Relaxed crystal structures

CeCo3B2 (P6/mmm), relaxed in r2SCAN:
{"group": "P6/mmm", "cell": {"a": 5.124, "c": 2.897}, "sites": [["Ce", "1a", 0, 0, 0], ["Co", "3g", 0.5, 0, 0.5], ["B", "2c", "1/3", "2/3", 0]]}

CeCo3B2 (P6/mmm), no spin, relaxed in r2SCAN:
{"group": "P6/mmm", "cell": {"a": 5.028, "c": 2.97}, "sites": [["Ce", "1a", 0, 0, 0], ["Co", "3g", 0.5, 0, 0.5], ["B", "2c", "1/3", "2/3", 0]]}

LuIr3B2 (P6/mmm), relaxed in r2SCAN:
{"group": "P6/mmm", "cell": {"a": 5.413, "c": 3.113}, "sites": [["Lu", "1a", 0, 0, 0], ["Ir", "3g", 0.5, 0, 0.5], ["B", "2c", "1/3", "2/3", 0]]}

ScIr3Al2 (P-3m1), relaxed in r2SCAN:
{"group": "P-3m1", "cell": {"a": 4.331, "c": 5.318}, "sites": [["Sc", "1a", 0, 0, 0], ["Al", "2d", "1/3", "2/3", 0.3337], ["Ir", "1b", 0, 0, 0.5], ["Ir", "2d", "1/3", "2/3", 0.8215]]}

ScIr3B2 (P-62m), relaxed in r2SCAN:
{"group": "P-62m", "cell": {"a": 5.535, "c": 2.901}, "sites": [["Sc", "1a", 0, 0, 0], ["Ir", "3g", 0.4717, 0, 0.5], ["B", "2c", "1/3", "2/3", 0]]}

YbIr3B2 (P6/mmm), relaxed in r2SCAN:
{"group": "P6/mmm", "cell": {"a": 5.588, "c": 2.936}, "sites": [["Yb", "1a", 0, 0, 0], ["Ir", "3g", 0.5, 0, 0.5], ["B", "2c", "1/3", "2/3", 0]]}

LuCo3B2 (P6/mmm), no spin, relaxed in r2SCAN:
{"group": "P6/mmm", "cell": {"a": 4.929, "c": 2.963}, "sites": [["Lu", "1a", 0, 0, 0], ["Co", "3g", 0.5, 0, 0.5], ["B", "2c", "1/3", "2/3", 0]]}
